Relaxed crystal structures

Tc2Al (I4/mmm), relaxed in PBEsol:
{"group": "I4/mmm", "cell": {"a": 2.953, "c": 9.471}, "sites": [["Tc", "4e", 0, 0, 0.3304], ["Al", "2a", 0, 0, 0]]}
